Relaxed structures from a DFT study of N2 adsorbed on Si-terminated tetragonal MoSi2(112) precovered with 9.7 N per nm²

They can include metastable forms and reference structures, such as a clean host or a free molecule. Learned potentials proposed many of the starting structures, and made any amorphous part.

A slab (Mo24N14Si60), relaxed in rev-vdW-DF2 with the first 48 atoms held:
98
Lattice="12.8556 0 0 -3.222 9.6417 0 0 0 25" pbc="T T F"
Si 3.178 3.18 6
Si 9.606 3.18 6
Si -0.039 6.394 6
Si 6.389 6.394 6
Si 3.172 9.608 6
Si 9.6 9.608 6
Si 5.609 2.397 6.673
Si 12.036 2.397 6.673
Si 2.392 5.611 6.673
Si 8.82 5.611 6.673
Si -0.825 8.825 6.673
Si 5.603 8.825 6.673
Mo 1.581 1.583 7.321
Mo 8.009 1.583 7.321
Mo 4.793 4.797 7.321
Mo 11.22 4.797 7.321
Mo 1.576 8.011 7.321
Mo 8.004 8.011 7.321
Si 3.982 0.769 7.968
Si 10.41 0.769 7.968
Si 0.765 3.983 7.968
Si 7.193 3.983 7.968
Si 3.977 7.197 7.968
Si 10.404 7.197 7.968
Si 3.196 3.199 8.641
Si 9.624 3.199 8.641
Si -0.02 6.413 8.641
Si 6.407 6.413 8.641
Si 3.191 9.627 8.641
Si 9.619 9.627 8.641
Mo 5.597 2.385 9.289
Mo 12.024 2.385 9.289
Mo 2.38 5.599 9.289
Mo 8.808 5.599 9.289
Mo -0.836 8.813 9.289
Mo 5.591 8.813 9.289
Si 1.57 1.571 9.937
Si 7.997 1.571 9.937
Si 4.781 4.785 9.937
Si 11.209 4.785 9.937
Si 1.564 7.999 9.937
Si 7.992 7.999 9.937
Si 4 0.787 10.609
Si 10.428 0.787 10.609
Si 0.784 4.001 10.609
Si 7.212 4.001 10.609
Si 3.995 7.215 10.609
Si 10.423 7.215 10.609
Mo 9.606 3.182 11.245
Mo -0.021 6.407 11.226
Mo 6.418 6.404 11.192
Mo 3.204 3.193 11.261
Mo 9.601 9.614 11.308
Mo 3.146 9.64 11.357
Si 11.972 2.434 11.949
Si 5.624 2.506 11.855
Si 8.816 5.611 11.889
Si -0.798 8.746 11.925
Si 5.619 8.765 11.937
Si 2.391 5.626 12.011
Si 1.532 1.607 12.454
Si 8.022 1.579 12.467
Si -1.573 4.888 12.477
Si 4.928 4.916 12.518
Si 8.063 8.026 12.573
Si 1.576 7.927 12.909
Mo 3.921 0.941 13.136
Mo 10.384 0.754 13.158
Mo 0.778 3.978 13.197
Mo 7.369 4.013 13.172
Mo 10.417 7.183 13.243
Mo 4.096 7.193 13.253
Si 6.34 0.371 13.918
Si 12.757 0.045 13.961
Si 9.282 2.729 14.086
Si 2.733 2.815 14.111
Si -0.573 8.962 14.409
N 0.668 7.733 14.496
N 5.385 1.61 14.617
Si -0.919 2.77 14.594
Si 5.747 8.805 14.591
Si 2.99 5.427 14.737
N 8.675 5.932 14.675
Si 0.137 6.118 14.754
N 5.889 7.107 14.794
N -2.217 8.725 14.805
N 4.021 8.883 14.773
N 11.852 1.108 14.908
Si 5.387 3.299 14.855
Si 6.972 5.852 14.87
Si 10.138 5.191 15.047
N 3.777 3.863 15.076
N 10.402 3.521 15.207
N 1.38 5.108 15.216
N -1.461 6.236 15.232
N 6.645 4.262 15.38
N 6.699 9.636 17.402
N 10.664 0.664 17.861

A slab (Mo24N14Si60), relaxed in rev-vdW-DF2 with the first 48 atoms held:
98
Lattice="12.8556 0 0 -3.222 9.6417 0 0 0 25" pbc="T T F"
Si 3.178 3.18 6
Si 9.606 3.18 6
Si -0.039 6.394 6
Si 6.389 6.394 6
Si 3.172 9.608 6
Si 9.6 9.608 6
Si 5.609 2.397 6.673
Si 12.036 2.397 6.673
Si 2.392 5.611 6.673
Si 8.82 5.611 6.673
Si -0.825 8.825 6.673
Si 5.603 8.825 6.673
Mo 1.581 1.583 7.321
Mo 8.009 1.583 7.321
Mo 4.793 4.797 7.321
Mo 11.22 4.797 7.321
Mo 1.576 8.011 7.321
Mo 8.004 8.011 7.321
Si 3.982 0.769 7.968
Si 10.41 0.769 7.968
Si 0.765 3.983 7.968
Si 7.193 3.983 7.968
Si 3.977 7.197 7.968
Si 10.404 7.197 7.968
Si 3.196 3.199 8.641
Si 9.624 3.199 8.641
Si -0.02 6.413 8.641
Si 6.407 6.413 8.641
Si 3.191 9.627 8.641
Si 9.619 9.627 8.641
Mo 5.597 2.385 9.289
Mo 12.024 2.385 9.289
Mo 2.38 5.599 9.289
Mo 8.808 5.599 9.289
Mo -0.836 8.813 9.289
Mo 5.591 8.813 9.289
Si 1.57 1.571 9.937
Si 7.997 1.571 9.937
Si 4.781 4.785 9.937
Si 11.209 4.785 9.937
Si 1.564 7.999 9.937
Si 7.992 7.999 9.937
Si 4 0.787 10.609
Si 10.428 0.787 10.609
Si 0.784 4.001 10.609
Si 7.212 4.001 10.609
Si 3.995 7.215 10.609
Si 10.423 7.215 10.609
Mo 9.606 3.182 11.243
Mo -0.021 6.407 11.225
Mo 6.418 6.405 11.19
Mo 3.204 3.194 11.262
Mo 9.6 9.614 11.307
Mo 3.147 9.64 11.355
Si 11.97 2.434 11.95
Si 5.624 2.506 11.856
Si 8.816 5.612 11.889
Si -0.796 8.746 11.924
Si 5.617 8.765 11.936
Si 2.39 5.626 12.011
Si 1.532 1.607 12.454
Si 8.019 1.582 12.467
Si -1.573 4.887 12.476
Si 4.93 4.916 12.519
Si 8.063 8.025 12.573
Si 1.574 7.928 12.913
Mo 3.921 0.942 13.134
Mo 10.383 0.752 13.16
Mo 0.776 3.977 13.198
Mo 7.373 4.016 13.177
Mo 10.42 7.185 13.239
Mo 4.095 7.192 13.253
Si 6.335 0.368 13.919
Si 12.762 0.048 13.956
Si 9.28 2.724 14.093
Si 2.732 2.814 14.11
Si -0.568 8.964 14.412
N 0.662 7.727 14.497
N 5.384 1.609 14.619
Si -0.919 2.765 14.596
Si 5.745 8.8 14.585
Si 2.983 5.425 14.736
N 8.665 5.904 14.651
Si 0.128 6.113 14.758
N 5.882 7.102 14.79
N -2.214 8.725 14.799
N 4.018 8.881 14.774
N 11.855 1.103 14.912
Si 5.384 3.297 14.858
Si 6.967 5.849 14.885
Si 10.136 5.183 15.036
N 3.774 3.862 15.076
N 10.404 3.516 15.208
N 1.374 5.105 15.219
N -1.471 6.236 15.236
N 6.641 4.259 15.387
N 8.235 8.088 17.284
N 8.863 8.84 17.785

A slab (Mo24N14Si60), relaxed in rev-vdW-DF2 with the first 48 atoms held:
98
Lattice="12.8556 0 0 -3.222 9.6417 0 0 0 25" pbc="T T F"
Si 3.178 3.18 6
Si 9.606 3.18 6
Si -0.039 6.394 6
Si 6.389 6.394 6
Si 3.172 9.608 6
Si 9.6 9.608 6
Si 5.609 2.397 6.673
Si 12.036 2.397 6.673
Si 2.392 5.611 6.673
Si 8.82 5.611 6.673
Si -0.825 8.825 6.673
Si 5.603 8.825 6.673
Mo 1.581 1.583 7.321
Mo 8.009 1.583 7.321
Mo 4.793 4.797 7.321
Mo 11.22 4.797 7.321
Mo 1.576 8.011 7.321
Mo 8.004 8.011 7.321
Si 3.982 0.769 7.968
Si 10.41 0.769 7.968
Si 0.765 3.983 7.968
Si 7.193 3.983 7.968
Si 3.977 7.197 7.968
Si 10.404 7.197 7.968
Si 3.196 3.199 8.641
Si 9.624 3.199 8.641
Si -0.02 6.413 8.641
Si 6.407 6.413 8.641
Si 3.191 9.627 8.641
Si 9.619 9.627 8.641
Mo 5.597 2.385 9.289
Mo 12.024 2.385 9.289
Mo 2.38 5.599 9.289
Mo 8.808 5.599 9.289
Mo -0.836 8.813 9.289
Mo 5.591 8.813 9.289
Si 1.57 1.571 9.937
Si 7.997 1.571 9.937
Si 4.781 4.785 9.937
Si 11.209 4.785 9.937
Si 1.564 7.999 9.937
Si 7.992 7.999 9.937
Si 4 0.787 10.609
Si 10.428 0.787 10.609
Si 0.784 4.001 10.609
Si 7.212 4.001 10.609
Si 3.995 7.215 10.609
Si 10.423 7.215 10.609
Mo 3.186 3.203 11.244
Mo 9.614 3.164 11.226
Mo 3.184 9.61 11.197
Mo 6.389 6.39 11.287
Mo -0.019 6.46 11.285
Mo 9.633 9.636 11.349
Si 5.555 2.395 11.896
Si 11.995 2.398 11.93
Si 8.807 5.585 11.943
Si -0.804 8.843 11.947
Si 2.391 5.614 11.991
Si 5.593 8.775 11.964
Si 8.013 1.522 12.404
Si -1.619 4.875 12.444
Si 1.58 1.679 12.556
Si 4.759 4.886 12.571
Si 8.043 8 12.616
Si 1.682 8.118 12.602
Mo 7.271 3.961 13.085
Mo 10.398 0.757 13.153
Mo 0.654 4.102 13.157
Mo 10.445 7.155 13.189
Mo 3.984 7.293 13.249
Mo 4.025 0.808 13.254
Si -0.136 6.601 13.908
Si 12.556 0.029 14.1
N 7.507 2.125 14.194
Si 9.198 2.612 14.178
N 5.468 4.394 14.243
N 2.122 1.214 14.338
Si 6.307 0.857 14.416
Si 11.774 2.958 14.526
Si 6.472 5.869 14.468
Si 2.533 5.528 14.613
Si 5.597 8.91 14.593
Si 9.53 5.329 14.656
Si -0.887 9.023 14.673
N 3.871 9.04 14.748
Si 1.863 2.867 14.755
N 0.842 5.646 14.907
N 5.605 7.211 14.857
N -2.526 8.57 14.916
N 11.856 1.318 14.953
Si 4.579 3.192 15.042
N 7.884 5.138 15.021
N 10.237 3.722 15.056
N 4.957 1.584 15.206
N 3.073 3.869 15.484
N 7.686 8.386 17.322
N 8.477 7.634 17.464

A slab (Mo24N12Si60), relaxed in rev-vdW-DF2 with the first 48 atoms held:
96
Lattice="12.8556 0 0 -3.222 9.6417 0 0 0 25" pbc="T T F"
Si 3.178 3.18 6
Si 9.606 3.18 6
Si -0.039 6.394 6
Si 6.389 6.394 6
Si 3.172 9.608 6
Si 9.6 9.608 6
Si 5.609 2.397 6.673
Si 12.036 2.397 6.673
Si 2.392 5.611 6.673
Si 8.82 5.611 6.673
Si -0.825 8.825 6.673
Si 5.603 8.825 6.673
Mo 1.581 1.583 7.321
Mo 8.009 1.583 7.321
Mo 4.793 4.797 7.321
Mo 11.22 4.797 7.321
Mo 1.576 8.011 7.321
Mo 8.004 8.011 7.321
Si 3.982 0.769 7.968
Si 10.41 0.769 7.968
Si 0.765 3.983 7.968
Si 7.193 3.983 7.968
Si 3.977 7.197 7.968
Si 10.404 7.197 7.968
Si 3.196 3.199 8.641
Si 9.624 3.199 8.641
Si -0.02 6.413 8.641
Si 6.407 6.413 8.641
Si 3.191 9.627 8.641
Si 9.619 9.627 8.641
Mo 5.597 2.385 9.289
Mo 12.024 2.385 9.289
Mo 2.38 5.599 9.289
Mo 8.808 5.599 9.289
Mo -0.836 8.813 9.289
Mo 5.591 8.813 9.289
Si 1.57 1.571 9.937
Si 7.997 1.571 9.937
Si 4.781 4.785 9.937
Si 11.209 4.785 9.937
Si 1.564 7.999 9.937
Si 7.992 7.999 9.937
Si 4 0.787 10.609
Si 10.428 0.787 10.609
Si 0.784 4.001 10.609
Si 7.212 4.001 10.609
Si 3.995 7.215 10.609
Si 10.423 7.215 10.609
Mo 9.606 3.182 11.245
Mo -0.021 6.408 11.226
Mo 6.418 6.404 11.192
Mo 3.204 3.194 11.261
Mo 9.6 9.614 11.308
Mo 3.146 9.64 11.358
Si 11.972 2.434 11.95
Si 5.623 2.507 11.856
Si 8.816 5.612 11.888
Si -0.798 8.747 11.925
Si 5.618 8.764 11.936
Si 2.391 5.625 12.011
Si 1.531 1.606 12.455
Si 8.022 1.579 12.467
Si -1.573 4.888 12.477
Si 4.927 4.916 12.518
Si 8.064 8.026 12.573
Si 1.577 7.928 12.909
Mo 3.921 0.942 13.136
Mo 10.383 0.754 13.158
Mo 0.777 3.978 13.198
Mo 7.369 4.013 13.171
Mo 10.418 7.184 13.242
Mo 4.096 7.193 13.253
Si 6.339 0.371 13.919
Si 12.756 0.044 13.965
Si 9.282 2.73 14.085
Si 2.732 2.815 14.111
Si -0.571 8.962 14.409
N 0.669 7.733 14.495
N 5.383 1.61 14.617
Si -0.92 2.768 14.597
Si 5.746 8.804 14.584
Si 2.989 5.427 14.737
N 8.676 5.933 14.676
Si 0.137 6.118 14.753
N 5.89 7.108 14.799
N -2.214 8.725 14.805
N 4.02 8.883 14.775
N 11.852 1.106 14.913
Si 5.385 3.298 14.854
Si 6.974 5.852 14.869
Si 10.137 5.191 15.048
N 3.776 3.862 15.077
N 10.401 3.522 15.205
N 1.379 5.107 15.217
N -1.461 6.237 15.228
N 6.644 4.262 15.376
